Relaxed surfaces of TiCCrMn (P4/nmm)

Miller indices refer to the conventional cell with roughly a = 3.1 Å, c = 20.3 Å. A slab's termination, or an adsorbate's site, needn't be the most stable one. Unless it was free, the lattice is the bulk crystal's, which may come from another functional.

A (001) slab (8 C, 8 Cr, 8 Mn and 8 Ti atoms, net moment 0.3 μB), relaxed in r2SCAN:
32
Lattice="3.0576 0 0 0 3.0576 0 0 0 53.7803" pbc="T T F"
C 2.293 2.293 7.336
Ti 0.764 0.764 7.427
C 0.764 0.764 9.521
Ti 2.293 2.293 9.47
Cr 0.764 0.764 11.531
Mn 2.293 2.293 12.701
Mn 0.764 0.764 14.418
Cr 2.293 2.293 15.811
Cr 0.764 0.764 17.36
Mn 2.293 2.293 18.751
Mn 0.764 0.764 20.475
Cr 2.293 2.293 21.633
C 2.293 2.293 23.626
Ti 0.764 0.764 23.722
C 0.764 0.764 25.799
Ti 2.293 2.293 25.829
Ti 0.764 0.764 27.952
C 2.293 2.293 27.981
Ti 2.293 2.293 30.058
C 0.764 0.764 30.155
Cr 0.764 0.764 32.148
Mn 2.293 2.293 33.305
Mn 0.764 0.764 35.029
Cr 2.293 2.293 36.421
Cr 0.764 0.764 37.969
Mn 2.293 2.293 39.363
Mn 0.764 0.764 41.079
Cr 2.293 2.293 42.25
Ti 0.764 0.764 44.31
C 2.293 2.293 44.259
C 0.764 0.764 46.445
Ti 2.293 2.293 46.354
